Relaxed structures: amorphous SiO2/HfO2 with an oxide layer of 50% C and 50% Cs

Each slab has the added oxide between SiO2 below and HfO2 above. Learned potentials melted, quenched and relaxed it. DFT then relaxed only its middle, for up to 12 steps.

A slab (C4Cs4Hf24O106Si24), relaxed in r2SCAN:
162
Lattice="10.5 0 0 0 10.5 0 0 0 30" pbc="T T F"
O 2.196 9.582 5.04
O 3.457 1.497 5.18
O 4.907 9.695 5.199
O 2.229 6.995 5.325
O 3.56 4.339 5.423
O 10.252 8.343 5.556
Si 3.481 10.419 5.611
Si 1.383 8.343 5.759
O 7.583 8.795 5.811
Si 3.714 2.834 6.109
Si 2.72 5.62 6.089
O 10.402 2.577 6.32
Si 6.082 9.27 6.275
O 9.355 0.16 6.396
O 1.267 4.969 6.41
Si 9.071 9.065 6.467
O 5.261 2.635 6.63
O 6.335 0.138 7.091
Si 0.986 3.529 7.084
O 5.471 8.047 7.139
Si 9.438 1.567 7.176
O 2.467 2.821 7.206
O 7.912 2.169 7.329
O 3.667 6.087 7.336
O 3.37 10.364 7.251
Si 6.341 1.71 7.446
O 1.453 8.596 7.365
Si 4.519 7.212 8.148
O 9.073 8.654 8.055
Si 2.511 9.425 8.269
O 0.241 3.894 8.457
O 10.253 1.353 8.57
O 9.43 6.233 8.796
O 3.45 8.221 8.859
O 5.891 1.85 8.978
Si 8.941 7.665 9.326
Si 9.892 4.819 9.4
O 5.203 6.457 9.38
O 1.698 10.272 9.401
O 8.59 3.944 9.766
O 7.404 7.64 9.807
Si 0.515 0.813 9.886
Si 6.282 6.733 10.549
Si 5.843 1.741 10.556
O 0.274 5.067 10.728
O 9.831 7.919 10.673
O 9.85 0.174 10.844
O 1.166 1.976 10.837
O 6.774 5.286 11.034
O 6.208 0.253 11.127
O 4.415 2.199 11.121
Si 7.75 4.035 11.141
O 6.97 2.66 11.289
O 5.668 7.432 11.873
Si 10.323 4.848 12.264
Si 9.594 7.715 12.277
O 8.816 4.255 12.355
Si 9.62 0.143 12.455
Si 1.267 2.205 12.467
O 8.03 7.476 12.553
Si 6.474 0.275 12.741
Si 4.262 2.428 12.754
O 10.373 6.385 12.842
O 8.103 0.482 12.949
O 0.872 3.762 12.87
O 2.726 1.829 13.034
Cs 2.986 6.484 12.954
O 10.024 9.129 12.963
O 0.15 1.202 13.13
Si 6.59 7.806 13.237
O 4.422 3.877 13.274
O 5.42 1.344 13.386
O 6.128 9.362 13.437
O 5.763 6.838 14.397
O 7.545 7.879 15.003
O 1.542 7.794 15.117
C 6.586 7.15 15.45
O 7.979 3.655 15.543
Cs 3.953 9.564 15.943
Cs 4.213 4.422 16.045
C 7.398 2.804 16.055
Cs 9.726 9.652 16.066
C 1.458 7.214 16.239
O 6.76 1.921 16.504
O 6.321 6.778 16.593
O 2.448 2.052 16.847
O 0.297 6.962 16.776
O 0.163 2.045 16.87
O 2.595 6.914 16.851
C 1.302 2.391 17.288
O 1.318 3.055 18.464
O 4.841 0.443 18.567
O 8.3 0.432 18.589
O 8.345 5.699 18.6
O 4.814 8.189 18.617
O 8.335 8.182 18.583
O 4.85 2.923 18.709
O 8.283 2.911 18.731
O 4.792 5.695 18.656
O 1.316 0.578 18.804
O 1.348 5.689 18.779
O 1.334 8.261 18.772
Hf 6.589 6.855 18.891
Hf 10.117 6.859 18.891
Hf 3.183 1.573 19.036
Hf 9.945 1.585 19.047
Hf 3.053 6.88 18.974
Hf 6.574 1.623 19.064
Hf 8.313 9.457 20.141
Hf 1.328 4.338 20.244
Hf 4.828 4.32 20.191
Hf 8.327 4.334 20.167
Hf 4.841 9.473 20.152
Hf 1.317 9.568 20.226
O 3.147 0.134 20.443
O 6.572 0.137 20.426
O 6.581 5.412 20.382
O 10.063 5.407 20.44
O 9.995 0.132 20.452
O 3.088 5.398 20.498
O 3 2.856 20.596
O 10.148 2.865 20.606
O 3.108 8.121 20.642
O 6.583 8.089 20.574
O 10.035 8.1 20.605
O 6.559 2.865 20.666
O 1.321 4.006 22.318
O 4.82 4.005 22.32
O 8.323 4.007 22.319
O 1.321 9.254 22.3
O 4.818 9.253 22.3
O 8.32 9.254 22.302
O 1.323 1.483 22.509
O 4.825 1.48 22.509
O 8.324 1.482 22.51
O 1.321 6.728 22.501
O 4.822 6.728 22.503
O 8.322 6.728 22.502
Hf 3.074 2.597 22.805
Hf 6.573 2.597 22.806
Hf 10.073 2.598 22.805
Hf 3.072 7.845 22.785
Hf 6.573 7.845 22.785
Hf 10.073 7.844 22.785
Hf 1.323 0.008 23.888
Hf 4.823 0.006 23.888
Hf 8.324 0.008 23.889
Hf 1.322 5.264 23.898
Hf 4.822 5.265 23.899
Hf 8.322 5.264 23.899
O 3.074 1.158 24.325
O 6.575 1.157 24.327
O 10.073 1.157 24.327
O 3.07 3.972 24.274
O 6.572 3.973 24.273
O 10.071 3.972 24.274
O 3.071 6.414 24.318
O 6.572 6.415 24.32
O 10.072 6.414 24.32
O 3.073 9.22 24.253
O 6.571 9.219 24.252
O 10.075 9.217 24.253

A slab (C4Cs4Hf24O106Si24), relaxed in r2SCAN:
162
Lattice="10.5 0 0 0 10.5 0 0 0 30" pbc="T T F"
O 2.8 1.732 5.015
O 3.78 4.45 5.109
O 2.109 9.531 5.248
O 5.702 6.305 5.364
O 2.849 6.98 5.44
Si 3.501 2.99 5.798
Si 4.111 5.93 5.759
O 8.087 7.658 5.834
Si 2.239 0.499 5.946
O 0.204 7.961 6.146
Si 1.842 8.138 6.089
O 8.111 5.045 6.236
Si 7.133 6.383 6.236
O 4.866 2.257 6.288
O 0.777 1.049 6.373
O 9.102 10.183 6.351
Si 9.228 8.556 6.603
O 8.94 2.442 6.661
Si 9.775 1.052 6.96
O 2.535 3.349 7.062
O 3.264 0.193 7.227
Si 8.142 3.76 7.261
O 4.159 5.885 7.383
O 6.579 3.515 7.539
O 2.259 8.384 7.658
Si 5.511 2.351 7.762
O 6.653 6.576 7.778
O 4.837 8.443 7.792
Si 3.508 9.333 8.121
Si 5.133 6.892 8.226
O 8.918 8.432 8.194
O 6.283 1.079 8.408
O 9.939 0.973 8.58
Si 2.794 3.078 8.631
O 4.367 2.756 8.831
O 8.663 4.085 8.772
O 1.856 1.853 9.137
O 2.488 4.351 9.562
Si 8.866 8.782 9.723
O 3.334 9.67 9.66
Si 7.151 0.954 9.757
Si 0.394 1.597 9.776
O 4.977 6.68 9.805
O 7.849 10.051 9.87
Si 9.557 4.353 10.075
O 0.242 5.515 10.149
O 10.421 8.959 10.106
O 10.374 3.007 10.31
Si 1.765 5.216 10.694
O 7.292 2.071 10.769
O 8.247 7.751 10.804
O 0.329 0.725 11.124
O 2.74 6.437 11.09
O 8.536 4.634 11.282
Si 4.29 6.952 11.251
Si 3.369 9.779 11.32
Si 0.375 9.651 11.501
O 4.309 8.479 11.702
O 3.872 0.647 11.833
O 1.87 9.284 11.9
O 1.624 4.421 12.145
O 5.18 6.186 12.392
Si 8.651 7.922 12.387
O 9.668 9.194 12.544
Si 8.764 5.133 12.782
O 9.483 6.586 12.791
Cs 5.549 2.453 13.025
O 7.241 7.821 13.209
O 7.344 5.209 13.524
Si 6.312 6.505 13.53
O 9.874 4.212 13.561
Si 0.927 4.64 13.551
O 1.256 6.105 14.343
O 1.663 4.07 14.956
O 5.638 6.381 14.99
C 1.689 5.399 15.398
O 6.793 2.096 15.635
O 5.383 8.423 15.921
C 5.417 7.225 16.116
O 0.112 8.201 16.346
Cs 2.755 9.466 16.413
O 2.011 5.77 16.483
Cs 4.442 3.759 16.617
Cs 8.955 3.955 16.631
C 6.823 1.473 16.734
O 5.226 6.531 17.154
O 5.682 1.15 17.299
O 7.981 1.219 17.282
O 9.038 7.028 17.415
C 10.133 7.73 17.365
O 0.254 7.884 18.572
O 3.325 2.487 19.039
O 10.429 2.556 19.004
O 3.36 7.741 19.04
O 3.305 0.016 19.119
O 10.405 0.065 19.124
O 3.362 5.239 19.116
O 6.903 5.21 19.081
O 6.846 2.517 19.16
O 10.386 5.38 19.18
O 6.826 7.709 19.15
O 6.883 10.496 19.325
Hf 5.158 1.259 19.409
Hf 8.574 1.276 19.373
Hf 8.48 6.485 19.384
Hf 5.102 6.598 19.386
Hf 1.609 1.366 19.537
Hf 1.705 6.491 19.456
Hf 3.398 3.872 20.63
Hf 6.861 3.876 20.644
Hf 10.352 3.908 20.615
Hf 3.366 9.143 20.606
Hf 10.393 9.237 20.628
O 8.776 8.006 20.674
Hf 6.877 9.093 20.667
O 8.655 2.75 20.828
O 1.548 7.997 20.8
O 5.09 2.734 20.878
O 1.611 2.772 20.946
O 5.076 7.998 20.878
O 5.132 5.288 21.042
O 1.618 0.047 21.11
O 5.066 0.006 21.082
O 8.684 0.023 21.097
O 1.659 5.292 21.091
O 8.602 5.269 21.087
O 3.375 4.129 22.763
O 6.875 4.128 22.765
O 10.375 4.13 22.767
O 3.376 9.378 22.764
O 6.875 9.379 22.764
O 10.374 9.38 22.763
O 3.375 1.405 22.959
O 6.876 1.406 22.961
O 10.375 1.407 22.96
O 3.375 6.656 22.961
O 6.877 6.655 22.961
O 10.376 6.658 22.957
Hf 1.624 0.294 23.246
Hf 5.125 0.293 23.248
Hf 8.624 0.294 23.248
Hf 1.625 5.544 23.249
Hf 5.125 5.544 23.249
Hf 8.626 5.543 23.248
Hf 3.375 2.879 24.347
Hf 6.875 2.881 24.349
Hf 10.376 2.879 24.349
Hf 3.376 8.129 24.348
Hf 6.877 8.128 24.348
Hf 10.376 8.128 24.346
O 1.628 4.174 24.721
O 5.121 4.174 24.721
O 8.622 4.175 24.723
O 1.623 9.424 24.719
O 5.125 9.423 24.721
O 8.624 9.424 24.721
O 1.624 1.733 24.771
O 5.125 1.733 24.773
O 8.626 1.735 24.773
O 1.624 6.983 24.773
O 5.126 6.983 24.773
O 8.628 6.983 24.773

A slab (C4Cs4Hf24O106Si24), relaxed in r2SCAN:
162
Lattice="10.5 0 0 0 10.5 0 0 0 31" pbc="T T F"
O 2.996 5.014 5.338
O 5.366 3.873 5.739
O 5.246 6.572 5.679
Si 4.455 5.193 6.041
O 0.257 4.085 6.302
O 7.318 8.254 6.273
Si 1.819 4.564 6.405
O 7.016 1.911 6.478
O 10.146 8.079 6.627
Si 5.887 7.631 6.763
O 3.101 0.407 6.859
O 2.465 3.141 6.927
Si 5.922 2.995 6.999
O 4.772 8.794 7.016
O 1.563 6.036 7.069
Si 8.675 8.676 7.111
O 8.685 10.321 7.16
O 2.119 8.527 7.445
Si 8.118 1.306 7.512
Si 0.922 7.451 7.508
Si 3.167 1.871 7.607
O 9.255 2.443 7.623
Si 3.418 9.474 7.592
O 4.248 5.209 7.699
O 4.739 2.2 7.755
Si 10.026 3.853 7.756
O 6.521 4.073 8.09
O 6.17 6.789 8.137
O 9.201 5.213 8.156
O 8.483 7.932 8.537
Si 5.619 5.339 8.609
O 7.323 1.287 8.926
O 0.644 3.569 8.91
O 0.328 7.123 9.001
O 2.486 1.594 9.062
Si 9.276 6.598 9.055
O 3.622 9.763 9.195
Si 1.405 2.491 9.902
O 5.372 5.353 10.147
Si 7.242 0.447 10.32
O 8.34 9.771 10.422
O 5.835 10.202 10.368
O 8.706 6.225 10.505
Si 4.258 10.4 10.571
O 0.449 1.451 10.705
O 4.16 1.516 11.073
O 2.24 3.306 11.052
O 0.307 9.252 11.11
O 7.522 1.339 11.62
Si 5.798 4.897 11.623
O 6.847 3.704 11.732
Si 9.242 9.307 11.672
O 3.701 9.445 11.733
Si 0.548 0.253 11.829
Si 3.567 2.827 11.882
Cs 1.748 6.443 12.009
Si 8.203 6.475 12.034
O 4.394 4.248 12.102
O 6.595 6.206 12.198
O 8.629 8.003 12.395
O 9.623 0.077 12.655
O 1.846 0.369 12.724
Si 7.179 2.447 12.717
O 9.081 5.455 12.923
Si 2.953 9.688 13.196
O 3.385 2.437 13.437
O 5.949 1.918 13.622
O 8.393 2.972 13.661
O 2.319 8.427 13.831
O 4.071 10.494 14.1
Si 4.489 1.524 14.221
Si 8.643 4.506 14.194
O 7.394 5.149 14.891
O 10.013 4.611 15.111
O 4.367 1.928 15.809
O 5.362 3.916 15.888
O 6.537 9.908 15.982
C 4.326 3.247 16.165
C 10.392 4.121 16.301
O 6.773 7.714 16.273
Hf 6.393 5.781 16.577
O 10.004 3.04 16.744
O 3.28 3.64 16.717
C 6.948 8.971 16.688
Cs 10.18 7.768 16.751
O 0.762 4.872 16.907
Cs 7.243 1.874 17.459
Cs 3.942 9.281 17.624
O 4.764 5.84 17.686
O 1.079 9.994 17.709
O 7.753 5.29 17.796
O 7.561 9.117 17.823
O 1.78 1.583 17.918
Hf 1.762 3.56 18.25
C 1.148 0.522 18.369
O 0.601 0.63 19.557
O 3.066 4.184 19.597
Hf 4.58 5.891 19.616
O 6.31 7.085 19.673
O 8.99 7.37 19.707
O 8.499 0.456 19.751
O 0.583 3.499 19.793
Hf 7.752 5.697 19.799
O 3.267 7.331 19.775
O 8.226 3.559 19.965
Hf 7.68 9.168 20.002
O 3.166 0.347 20.15
Hf 9.546 2.043 20.409
O 5.863 9.73 20.392
O 6.001 4.76 20.523
O 5.707 1.958 21.176
O 0.824 6.007 21.275
O 0.809 8.761 21.349
Hf 1.647 0.198 21.434
Hf 4.665 0.322 21.414
Hf 1.976 3.735 21.455
Hf 2.353 7.325 21.493
Hf 9.77 7.299 21.548
Hf 6.912 3.341 21.589
O 0.611 1.952 21.737
O 8.498 5.679 21.819
O 3.252 5.467 21.945
O 8.501 8.886 21.856
O 3.119 2.1 22.005
O 8.457 2.116 22.047
O 3.275 9.214 22.061
O 1.87 0.319 23.627
O 7.121 0.319 23.616
O 1.871 3.798 23.626
O 7.122 3.797 23.618
O 1.884 7.308 23.622
O 7.135 7.308 23.613
O 4.399 0.31 23.822
O 9.651 0.31 23.823
O 4.4 3.803 23.822
O 9.651 3.803 23.823
O 4.41 7.307 23.81
O 9.662 7.306 23.813
Hf 3.283 2.057 24.113
Hf 8.535 2.056 24.106
Hf 3.295 5.556 24.104
Hf 8.547 5.554 24.1
Hf 3.294 9.057 24.106
Hf 8.547 9.057 24.098
Hf 0.625 0.307 25.214
Hf 5.878 0.308 25.205
Hf 0.626 3.803 25.213
Hf 5.878 3.803 25.206
Hf 0.633 7.305 25.207
Hf 5.884 7.306 25.198
O 1.921 2.058 25.595
O 4.73 2.058 25.635
O 7.171 2.058 25.586
O 9.977 2.056 25.636
O 1.929 5.555 25.577
O 4.739 5.561 25.626
O 7.179 5.555 25.568
O 9.988 5.559 25.631
O 1.929 9.059 25.578
O 4.74 9.054 25.628
O 7.18 9.059 25.567
O 9.987 9.053 25.629

A slab (C4Cs4Hf24O106Si24), relaxed in r2SCAN:
162
Lattice="10.5 0 0 0 10.5 0 0 0 31" pbc="T T F"
O 10.183 8.895 5.442
O 0.717 1.18 5.665
O 9.416 6.224 5.713
O 10.373 3.712 5.79
O 7.665 4.291 6.062
Si 0.645 10.102 6.137
O 4.187 0.811 6.159
O 5.076 3.48 6.205
Si 9.2 7.764 6.208
O 2.51 2.918 6.341
O 7.568 8.087 6.261
O 2.205 9.547 6.293
Si 9.216 4.729 6.366
Si 0.905 2.618 6.467
O 4.89 8.663 6.615
Si 3.995 2.358 6.734
Si 6.223 4.49 6.81
O 5.842 6.102 6.772
Si 3.746 9.859 6.833
Si 6.169 7.696 7.07
O 10.27 10.38 7.47
O 9.73 7.758 7.742
O 9.373 4.705 7.997
O 0.59 2.769 8.087
O 6.368 3.982 8.338
O 4.166 2.169 8.354
Si 9.988 9.17 8.484
O 3.679 10.112 8.453
O 6.127 0.39 8.635
O 6.428 7.874 8.694
Si 10.389 3.931 9.009
Si 4.596 0.791 9.116
O 0.977 9.071 9.104
O 8.571 9.499 9.161
O 8.374 1.506 9.448
Si 7.487 0.156 9.539
O 0.822 5.088 9.624
Si 6.352 4.323 9.895
O 7.111 5.723 10.046
Si 6.702 7.267 10.172
O 9.754 3.35 10.4
O 4.843 4.353 10.447
O 2.224 7.009 10.383
Si 1.546 8.478 10.448
O 4.345 0.98 10.696
Si 8.489 2.425 10.771
O 7.122 3.286 10.855
Si 1.512 5.667 10.953
O 5.308 7.384 11.006
O 7.874 7.852 11.142
O 7.022 10.476 11.057
O 2.622 9.363 11.228
O 0.168 8.442 11.329
O 2.487 4.535 11.503
Si 4.028 4.287 11.837
O 8.546 1.617 12.194
Si 4.376 1.256 12.31
O 0.705 6.135 12.311
O 4.046 2.838 12.548
Si 7.343 0.529 12.629
Si 5.122 7.046 12.584
Si 0.299 7.661 12.733
O 4.6 5.504 12.786
Si 7.892 8.042 12.761
Si 2.9 9.203 12.819
O 5.843 1.089 12.894
O 3.358 0.241 13.136
O 4.077 8.14 13.155
O 7.771 9.566 13.229
O 6.602 7.162 13.293
O 9.331 7.565 13.407
O 1.512 8.528 13.496
O 7.9 1.088 14.61
Cs 6.095 3.829 15.152
Cs 0.3 1.395 15.363
O 5.861 0.948 15.555
C 7.139 0.859 15.607
O 3.385 2.906 15.631
O 4.883 6.839 15.711
C 5.869 7.403 15.942
O 6.939 7.818 16.091
O 7.599 0.585 16.802
C 3.217 2.508 16.797
Cs 1.548 5.773 17.015
O 4.745 9.285 17.003
O 2.047 2.72 17.377
O 4.092 1.881 17.489
Hf 5.58 0.425 17.716
O 5.716 4.592 17.815
Cs 9.263 8.891 17.95
Hf 4.467 8.244 18.748
O 10.32 4.344 18.946
C 5.937 5.127 18.894
O 6.338 9.39 18.936
O 5.918 6.471 19.026
O 10.301 1.434 19.142
O 2.998 6.951 19.062
Hf 1.114 2.867 19.215
O 3.357 9.804 19.212
O 6.046 1.283 19.648
O 6.25 4.559 20.02
O 9.595 6.756 20.005
O 2.466 4.476 20.191
O 2.558 1.684 20.288
O 9.503 9.755 20.526
Hf 9.669 4.755 20.8
O 4.924 8.205 20.788
O 8.398 3.047 20.898
Hf 6.28 9.788 20.901
Hf 9.67 1.253 21.049
Hf 2.562 6.469 20.951
Hf 2.633 10.179 20.995
O 1.529 8.335 21.098
Hf 6.466 2.48 21.152
O 0.473 3.067 21.219
Hf 6.239 6.578 21.231
Hf 9.824 8.055 21.375
O 7.501 8.235 21.362
Hf 2.803 3.116 21.623
O 7.646 0.675 21.722
O 4.692 3.137 21.7
O 4.473 0.118 21.762
O 0.904 0.426 21.831
O 7.946 5.594 21.782
O 0.785 5.748 21.773
O 4.351 5.864 21.762
O 2.646 1.773 23.376
O 6.146 1.77 23.377
O 9.652 1.775 23.378
O 2.645 7.022 23.375
O 6.149 7.019 23.373
O 9.657 7.025 23.376
O 2.643 4.495 23.573
O 6.145 4.493 23.57
O 9.646 4.495 23.57
O 2.647 9.745 23.576
O 6.146 9.743 23.57
O 9.648 9.745 23.575
Hf 0.897 0.36 23.863
Hf 4.396 0.359 23.861
Hf 7.896 0.357 23.862
Hf 0.895 5.612 23.859
Hf 4.394 5.607 23.855
Hf 7.895 5.607 23.857
Hf 2.642 3.022 24.962
Hf 6.143 3.021 24.962
Hf 9.646 3.024 24.962
Hf 2.647 8.271 24.962
Hf 6.146 8.269 24.96
Hf 9.649 8.273 24.964
O 0.896 1.731 25.335
O 4.394 1.726 25.335
O 7.892 1.726 25.333
O 0.896 6.979 25.335
O 4.397 6.974 25.328
O 7.897 6.976 25.329
O 0.892 4.173 25.388
O 4.394 4.167 25.383
O 7.894 4.168 25.384
O 0.898 9.421 25.392
O 4.398 9.416 25.387
O 7.894 9.417 25.387

A slab (C4Cs4Hf24O106Si24), relaxed in r2SCAN:
162
Lattice="10.5 0 0 0 10.5 0 0 0 30" pbc="T T F"
O 1.71 0.561 5.015
O 2.025 3.406 5.143
O 2.77 6.049 5.405
O 9.518 6.581 5.395
O 8.828 3.955 5.454
O 4.935 7.755 5.518
O 2.35 8.626 5.523
O 10.242 9.147 5.489
Si 1.447 2 5.736
O 10.325 1.927 5.859
Si 1.227 9.735 5.858
O 7.623 1.511 5.964
Si 3.375 7.465 5.973
Si 2.111 4.739 6.119
O 7.717 8.217 6.069
Si 8.882 2.516 6.231
Si 9.522 5.212 6.237
Si 9.323 7.994 6.177
Si 6.15 8.318 6.489
O 0.576 4.932 6.617
O 5.924 9.937 6.582
Si 6.875 0.625 7.13
O 2.175 1.933 7.193
O 3.033 4.495 7.414
O 1.116 10.161 7.448
O 8.635 5.38 7.605
O 3.365 7.484 7.599
O 9.944 7.774 7.683
O 8.842 2.826 7.829
O 5.944 7.46 7.869
O 8.086 10.448 7.975
O 5.98 1.523 8.122
Si 1.67 0.915 8.346
Si 8.258 4.146 8.58
Si 4.543 7.228 8.688
O 6.67 3.954 8.803
O 0.185 1.322 8.923
Si 3.359 4.433 9.007
Si 9.286 0.443 9.064
Si 5.788 2.664 9.246
Si 10.247 8.062 9.243
O 4.269 3.127 9.276
O 4.24 5.777 9.328
O 2.739 0.571 9.454
O 9.803 9.541 9.642
O 1.276 7.908 9.833
O 4.513 8.366 9.851
O 7.243 8.742 9.875
O 2.09 4.203 9.98
O 8.955 4.28 10.015
C 7.021 7.632 10.119
O 8.532 1.248 10.211
O 9.388 7.096 10.24
O 6.754 6.537 10.402
O 6.177 2.126 10.736
Si 2.579 0.558 11.073
Si 7.57 1.64 11.413
Si 1.539 8.337 11.398
Si 4.353 8.831 11.396
O 1.449 9.964 11.528
O 2.273 2.008 11.617
Si 1.919 3.651 11.56
Si 9.278 4.097 11.59
O 3.997 10.409 11.567
O 0.291 3.653 11.803
Si 9.377 7.101 11.87
O 3.049 7.966 11.918
O 8.284 2.904 12.18
O 5.739 8.601 12.202
O 7.358 0.299 12.332
O 9.053 5.574 12.316
O 0.382 7.622 12.311
O 8.323 8.195 12.509
O 2.786 4.394 12.608
Si 7.105 9.251 12.827
Cs 4.618 5.948 13.999
O 6.981 9.391 14.452
Cs 3.43 1.716 14.625
O 7.121 4.001 14.786
O 4.749 9.107 14.793
C 5.768 9.658 15.165
Cs 8.946 1.666 15.28
O 0.997 3.134 15.529
Cs 0.856 7.56 15.499
C 7.173 4.502 15.905
O 5.939 10.498 16.101
O 1.918 10.129 16.204
C 1.358 3.808 16.486
O 2.156 4.852 16.46
O 6.076 4.963 16.469
O 8.296 4.581 16.603
O 0.996 3.53 17.754
O 10.325 8.798 17.999
Hf 2.19 10.355 18.001
O 3.804 1.248 18.12
O 4.029 9.231 18.094
O 7.49 1.251 18.208
O 3.763 6.543 18.177
O 7.314 6.617 18.224
O 0.294 0.935 18.27
O 0.261 6.066 18.334
O 7.339 9.263 18.26
Hf 5.542 5.47 18.363
Hf 5.627 10.443 18.424
Hf 8.844 5.264 18.495
Hf 2.22 5.136 18.62
O 4.111 4.052 18.707
Hf 9.1 10.243 18.663
O 6.904 4.19 19.119
O 9.303 3.572 19.468
O 1.964 8.897 19.563
Hf 0.431 2.363 19.675
Hf 0.265 7.719 19.658
Hf 3.792 7.948 19.685
Hf 3.693 2.398 19.761
Hf 7.512 2.445 19.765
Hf 7.277 7.908 19.802
O 1.994 3.673 20.014
O 5.563 9.118 20.03
O 5.598 1.439 20.094
O 2.111 1.144 20.199
O 8.977 6.417 20.206
O 2.097 6.466 20.206
O 5.552 6.526 20.179
O 9.082 8.964 20.191
O 9.141 1.167 20.261
O 0.321 2.364 21.871
O 3.827 2.361 21.877
O 7.327 2.368 21.882
O 0.326 7.61 21.867
O 3.835 7.609 21.872
O 7.342 7.616 21.876
O 0.331 5.082 22.069
O 3.832 5.082 22.073
O 7.331 5.088 22.079
O 0.328 10.337 22.061
O 3.834 10.334 22.064
O 7.332 10.337 22.072
Hf 2.08 0.949 22.35
Hf 5.582 0.952 22.363
Hf 9.08 0.956 22.356
Hf 2.081 6.195 22.354
Hf 5.582 6.2 22.361
Hf 9.084 6.203 22.358
Hf 0.327 3.612 23.461
Hf 3.828 3.611 23.465
Hf 7.329 3.618 23.469
Hf 0.332 8.864 23.451
Hf 3.833 8.863 23.455
Hf 7.337 8.865 23.461
O 2.072 2.315 23.826
O 5.575 2.318 23.838
O 9.08 2.322 23.834
O 2.081 7.567 23.82
O 5.587 7.568 23.831
O 9.092 7.572 23.833
O 2.079 4.758 23.888
O 5.576 4.761 23.893
O 9.081 4.766 23.89
O 2.083 10.009 23.875
O 5.582 10.009 23.885
O 9.085 10.015 23.883

A slab (C4Cs4Hf24O106Si24), relaxed in r2SCAN:
162
Lattice="10.5 0 0 0 10.5 0 0 0 31" pbc="T T F"
O 8.546 9.016 5.402
O 9.991 1.163 5.598
O 8.214 6.169 5.631
O 1.482 3.083 6.027
O 9.409 3.753 6.044
O 6.736 4.058 6.227
Si 7.879 7.685 6.165
Si 9.007 10.452 6.153
O 2.165 5.665 6.31
O 6.249 7.796 6.32
O 7.59 0.715 6.37
Si 10.462 2.546 6.388
Si 8.198 4.75 6.474
O 4.088 3.887 6.647
O 3.49 7.952 6.614
Si 2.477 4.132 6.795
O 5.176 10.099 6.836
Si 4.969 8.501 7.058
Si 2.273 7.023 7.208
Si 5.566 3.624 7.276
O 0.841 7.789 7.258
Si 6.334 0.602 7.388
O 9.816 9.944 7.478
O 5.664 2.043 7.588
O 8.616 7.689 7.603
O 10.492 2.224 7.97
Si 10.016 8.405 7.979
O 8.33 4.993 8.091
O 2.137 4.033 8.38
O 4.992 8.235 8.647
O 5.89 4.426 8.675
O 2.608 6.528 8.733
O 6.987 0.029 8.753
Si 7.31 4.896 9.355
Si 0.098 1.681 9.487
Si 2.47 5.133 9.531
O 10.145 8.221 9.556
O 1.14 0.453 9.718
O 9.088 1.287 9.852
O 2.641 8.934 9.936
Si 4.216 8.512 10.025
Si 7.75 0.439 10.123
O 3.788 4.632 10.325
O 7.352 6.23 10.274
O 7.585 3.696 10.407
O 0.648 2.741 10.557
O 1.293 5.215 10.656
O 4.36 7.128 10.833
Si 1.723 9.939 10.845
O 8.267 9.605 10.873
O 6.736 1.31 11.017
Si 9.583 8.676 11
O 4.903 9.641 10.995
Si 6.876 2.813 11.589
Si 1.07 3.881 11.594
O 0.424 9.332 11.648
Si 7.718 6.542 11.845
Si 4.011 4.258 11.887
O 9.068 7.445 11.903
O 5.374 3.372 11.984
O 2.687 10.441 12.068
O 2.545 3.633 12.322
Si 4.803 7.074 12.38
O 6.41 7.232 12.523
Si 4.187 9.891 12.467
O 10.378 4.079 12.637
O 8.033 5.277 12.75
O 7.945 2.768 12.807
O 4.275 5.593 12.84
O 4.108 8.353 13.121
O 5.018 0.439 13.358
Si 8.878 4.008 13.368
Cs 0.911 6.073 14.707
C 4.947 0.58 14.823
O 1.471 1.161 14.903
O 9.058 4.081 14.909
C 1.415 0.009 15.079
O 5.682 1.433 15.295
O 1.265 9.364 15.273
O 4.143 10.323 15.389
Cs 5.857 4.469 15.685
O 2.543 4.487 16.411
Cs 8.881 1.935 16.778
O 3.615 2.655 17.052
C 2.589 3.464 17.094
Cs 4.094 8.063 17.225
O 1.605 3.124 17.905
O 9.906 5.439 17.919
O 6.375 6.252 17.867
C 0.139 6.328 18
O 0.865 7.241 17.991
O 5.9 0.073 18.225
Hf 4.884 1.731 18.399
O 6.384 3.009 18.433
Hf 6.901 6.619 19.56
O 3.258 1.296 19.667
O 3.586 4.104 19.731
O 5.658 8.306 19.702
O 8.144 8.356 19.738
O 8.234 1.114 19.944
Hf 1.887 2.982 19.945
O 8.074 4.822 20.027
O 2.904 8.207 20.046
Hf 6.682 10.049 20.004
Hf 7.152 2.961 20.278
O 5.68 1.427 20.391
O 0.61 1.578 20.563
O 0.607 4.322 20.636
O 5.393 6.246 21.006
O 0.049 6.854 21.227
Hf 4.463 8.047 21.304
Hf 1.57 8.167 21.432
O 0.069 9.554 21.381
Hf 4 0.973 21.509
Hf 9.565 0.986 21.471
Hf 4.224 4.667 21.481
Hf 9.486 4.917 21.484
Hf 9.024 8.215 21.516
O 5.842 3.615 21.579
O 5.344 9.865 21.593
O 8.65 2.938 21.881
O 2.995 2.83 21.964
O 8.12 6.484 22.049
O 8.051 9.961 21.993
O 2.919 6.582 22.054
O 2.814 9.836 22.054
O 4.161 1.182 23.65
O 9.413 1.184 23.659
O 4.16 4.686 23.652
O 9.41 4.687 23.659
O 4.162 8.184 23.65
O 9.413 8.183 23.658
O 1.634 1.189 23.85
O 6.886 1.191 23.85
O 1.632 4.688 23.847
O 1.635 8.188 23.849
O 6.885 4.69 23.85
O 6.886 8.19 23.852
Hf 2.748 2.94 24.135
Hf 8 2.94 24.142
Hf 2.749 6.438 24.135
Hf 8 6.439 24.144
Hf 2.75 9.938 24.135
Hf 8.001 9.94 24.143
Hf 0.165 1.188 25.242
Hf 5.412 1.188 25.235
Hf 0.165 4.688 25.241
Hf 5.413 4.688 25.236
Hf 0.165 8.188 25.241
Hf 5.413 8.188 25.237
O 4.118 2.937 25.605
O 9.37 2.94 25.615
O 4.12 6.44 25.607
O 9.37 6.44 25.617
O 4.12 9.936 25.608
O 9.371 9.936 25.616
O 1.311 2.939 25.663
O 6.559 2.939 25.663
O 1.313 6.437 25.662
O 6.56 6.438 25.664
O 1.312 9.939 25.662
O 6.559 9.941 25.663
